Trigonal Zr2Ta3Ir from first principles

Zr2Ta3Ir was built from Zr2Ti3Ir (R-3m; itself a constructed crystal) by replacing Ti by Ta.

How was it computed?
The geometry is from r2SCAN (our DFT code, 500 eV cutoff) under symmetry constraints. Values from PBEsol (our DFT code) follow a separate relaxation.

Computing times, on virtual CPUs of a shared AMD EPYC server
Method | k-points | One run
r2SCAN (our DFT code) | 9×9×9 | 52 s on 1 CPU
PBEsol (our DFT code) | 9×9×9 | 41 s on 1 CPU
rSCAN (VASP) | 9×9×9 | not given
MS-PBEl (VASP) | 9×9×9 | not given
HSE06 (our DFT code) | 7×7×7 | 44 s on 6 CPUs
One run is the wall time to compute the 6-atom cell from scratch, at fixed geometry with those k-points, plus any analysis of its bands, orbitals and charges, which differs between methods.

The plasma energy is the unscreened one, from the bands' slopes on the Fermi surface, which was sampled on a fine grid of its own, and not on the k-mesh. It is not the plasmon's energy, which is shifted by transitions between bands. Among metals that have been measured, Drude fits to optical data mostly come within 10% of such values for simple and noble metals. They are up to about 40% lower for transition metals and their compounds, and lower still for strongly correlated ones. The mean over directions is a root mean square. Spin-orbit coupling can matter with Ir and Ta: in tests on metals with 5d elements, it lowered the plasma energy by 5% typically and 17% at most. The resistivity is only the part that phonons cause in a perfect, ordered crystal, by the Boltzmann equation with harmonic phonons and no thermal expansion. In tests, half of 74 compounds measured 1.1 to 2 times r2SCAN's value, or 1.2 to 2.1 times PBEsol's, in part from their defects. A quarter measured more, carbides often several times as much, and a few about a third less than was computed. Spin-orbit coupling is left out, and can matter with Ir or Ta: in tests with Ta, W, Re, Ir and Pt, leaving it out put the resistivity 4 to 36% low. The mean over directions is the inverse of the mean conductivity, and is near a polycrystal's value.

Where are the atoms?
data_Zr2Ta3Ir
_symmetry_space_group_name_H-M 'R-3m'
_symmetry_Int_Tables_number 166
_cell_length_a 5.556
_cell_length_b 5.556
_cell_length_c 13.029
_cell_angle_alpha 90
_cell_angle_beta 90
_cell_angle_gamma 120
loop_
_atom_site_label
_atom_site_fract_x
_atom_site_fract_y
_atom_site_fract_z
Ta1 0 0.5 0.5
Zr1 0 0 0.3748
Ir1 0 0 0

What is known of its stability?
At 0 K, r2SCAN finds no imaginary vibration in a supercell of 48 atoms.

What does the calculation predict?
Method | Formation energy (eV/atom) | Volume per atom (Å³) | Resistivity from phonons at 300 K (mean over directions), in μΩ cm | Drude plasma energy (mean over directions), in eV
r2SCAN | −0.435 | 19.35 | 18.2 | 3.52
PBEsol | −0.383 | 18.91 | 20.4 | 3.59

It has no band gap in r2SCAN, and the states at the Fermi level are mainly Ta d and Zr d. It has none in HSE06 either.